Crystal record: ZrTi6Sb6 (P6/mmm)

The starting structure is a guess, made by putting other elements into another crystal's structure, and relaxing or resizing it with learned potentials.

Method
Structure relaxed by r2SCAN in our DFT code. Also run on that structure: the hybrid HSE06 (our DFT code). Relaxed separately: PBEsol (our DFT code) and the machine-learned potential PET-MAD-S 1.6.

Computing times, on virtual CPUs of a shared AMD EPYC server
Method | k-points | One run
r2SCAN (our DFT code) | 7×7×4 | 85 s on 1 CPU
r2SCAN (VASP) | 7×7×4 | not given
PBEsol (our DFT code) | 7×7×4 | 38 s on 1 CPU
HSE06 (our DFT code) | 7×7×4 | 80 s on 12 CPUs
PET-MAD-S 1.6 | n/a | under 1 s on 1 CPU
One run is the wall time to compute the 13-atom cell from scratch, at fixed geometry with those k-points, plus any analysis of its bands, orbitals and charges, which differs between methods.

HSE06 tends to make a metal's bands too wide and its moments too large, so a GGA is often nearer to measurement. The density of states is a broadened average over interpolated bands, and can be 20% or more from the value at the Fermi level itself.

Structure
The crystal is hexagonal, P6/mmm (No. 191), with a = 5.676 Å, c = 9.308 Å. Its sites are Ti 6i (0, 1/2, 0.252); Zr 1a (0, 0, 0); Sb 2c (1/3, 2/3, 0), 2d (1/3, 2/3, 1/2), 2e (0, 0, 0.312).

Properties
Property | r2SCAN | HSE06 | PBEsol | PET-MAD-S 1.6
Formation energy (eV/atom) | −0.635 | n/a | −0.638 | −0.633
Volume per atom (Å³) | 19.98 | n/a | 19.30 | 19.93
Bulk modulus (GPa) | n/a | n/a | 112 | 97
Density of states within 0.4 eV of E_F (states/eV per atom) | 0.52 | 0.36 | 0.60 | n/a
Shear modulus (GPa) | n/a | n/a | 76 | 63
Debye temperature from elasticity (K) | n/a | n/a | 396 | 362
Highest phonon at Γ (cm⁻¹) | n/a | n/a | 305 | 271

It has no band gap in r2SCAN, and the states at the Fermi level are mainly Ti d. It has none in HSE06 either.

Stability
At 0 K, PBEsol finds no imaginary vibration at the zone centre.